Relaxed surfaces of W3Mo (Fm-3m)

Miller indices refer to the conventional cell with roughly a = 6.4 Å. A slab's termination, or an adsorbate's site, needn't be the most stable one. Unless it was free, the lattice is the bulk crystal's, which may come from another functional.

A (110) slab with N added as an adsorbate (Mo8NW24), relaxed in RPBE with the first 16 atoms held:
33
Lattice="4.5133 6.3828 0 -4.5133 6.3828 0 0 0 21.5099" pbc="T T F"
W 0 0 6.196
Mo 0 3.191 6.171
W -2.257 4.799 6.205
W 2.257 4.799 6.205
W 0 6.383 6.196
W -2.257 7.967 6.205
W 2.257 7.967 6.205
Mo 0 9.574 6.171
W 0 1.593 8.366
W -2.257 3.191 8.37
W 2.257 3.191 8.37
W 0 4.79 8.366
Mo -2.257 6.383 8.38
Mo 2.257 6.383 8.38
W 0 7.976 8.366
W 0 11.172 8.366
Mo 0 3.164 10.602
W 0 6.383 10.627
Mo 0 9.601 10.602
W 0 0 10.652
W -2.246 4.784 10.659
W 2.246 4.784 10.659
W -2.246 7.983 10.659
W 2.246 7.983 10.659
W 0 1.593 12.802
W -2.256 3.192 12.798
W 2.256 3.192 12.798
W 0 4.782 12.846
W 0 7.984 12.847
W 0 11.173 12.803
Mo -2.282 6.383 12.881
Mo 2.282 6.383 12.881
N 0 6.383 13.977

A (110) slab with CO added as an adsorbate (CMo8OW24), relaxed in RPBE with the first 16 atoms held:
34
Lattice="4.5133 6.3828 0 -4.5133 6.3828 0 0 0 21.5099" pbc="T T F"
W 0 0 6.196
Mo 0 3.191 6.171
W -2.257 4.799 6.205
W 2.257 4.799 6.205
W 0 6.383 6.196
W -2.257 7.967 6.205
W 2.257 7.967 6.205
Mo 0 9.574 6.171
W 0 1.593 8.366
W -2.257 3.191 8.37
W 2.257 3.191 8.37
W 0 4.79 8.366
Mo -2.257 6.383 8.38
Mo 2.257 6.383 8.38
W 0 7.976 8.366
W 0 11.172 8.366
Mo -0.014 3.188 10.65
W -2.258 4.797 10.63
W 2.256 4.784 10.645
W 2.256 7.947 10.6
W -2.257 8.006 10.629
W -4.498 6.382 10.652
W -0.016 6.381 10.652
Mo 0.013 9.571 10.65
W 0 1.618 12.804
W 2.255 3.211 12.809
W 0.045 4.781 12.818
Mo 2.255 6.407 12.818
W -0.001 8.001 12.805
W -0.047 11.164 12.819
W -2.257 3.251 12.885
Mo -2.257 6.415 12.898
C -2.264 4.656 14.325
O -2.261 5.609 15.125

A (110) slab with CO added as an adsorbate (CMo8OW24), relaxed in RPBE with the first 16 atoms held:
34
Lattice="4.5133 6.3828 0 -4.5133 6.3828 0 0 0 21.5099" pbc="T T F"
W 0 0 6.196
Mo 0 3.191 6.171
W -2.257 4.799 6.205
W 2.257 4.799 6.205
W 0 6.383 6.196
W -2.257 7.967 6.205
W 2.257 7.967 6.205
Mo 0 9.574 6.171
W 0 1.593 8.366
W -2.257 3.191 8.37
W 2.257 3.191 8.37
W 0 4.79 8.366
Mo -2.257 6.383 8.38
Mo 2.257 6.383 8.38
W 0 7.976 8.366
W 0 11.172 8.366
W 0 0.002 10.635
Mo 0 3.163 10.587
W -0.001 6.389 10.637
Mo 0 9.597 10.611
W -2.243 4.779 10.659
W 2.242 4.78 10.658
W -2.236 7.978 10.659
W 2.235 7.978 10.658
W -0.001 1.62 12.788
W -2.258 3.195 12.806
W 2.259 3.195 12.805
Mo -2.317 6.371 12.847
Mo 2.316 6.371 12.847
W -0.001 11.18 12.797
W 0 4.827 12.881
W -0.001 8.021 12.903
C 0.001 6.263 14.266
O -0.004 7.299 15.008

A (110) slab with CO added as an adsorbate (CMo8OW24), relaxed in RPBE with the first 16 atoms held:
34
Lattice="4.5133 6.3828 0 -4.5133 6.3828 0 0 0 21.5099" pbc="T T F"
W 0 0 6.196
Mo 0 3.191 6.171
W -2.257 4.799 6.205
W 2.257 4.799 6.205
W 0 6.383 6.196
W -2.257 7.967 6.205
W 2.257 7.967 6.205
Mo 0 9.574 6.171
W 0 1.593 8.366
W -2.257 3.191 8.37
W 2.257 3.191 8.37
W 0 4.79 8.366
Mo -2.257 6.383 8.38
Mo 2.257 6.383 8.38
W 0 7.976 8.366
W 0 11.172 8.366
Mo -0.008 3.175 10.61
W -0.007 6.397 10.627
W -2.255 7.981 10.645
W 2.258 7.98 10.646
Mo -0.001 9.575 10.63
W 0 12.761 10.639
W -2.25 4.783 10.662
W 2.246 4.785 10.658
W -0.008 1.602 12.793
Mo -2.268 6.393 12.84
Mo 2.272 6.402 12.826
W -0.01 7.996 12.79
W -2.246 9.572 12.809
W 2.252 9.575 12.818
W 0.001 11.156 12.809
W -0.007 4.772 12.905
C 0.754 4.824 14.792
O 1.125 4.856 15.905
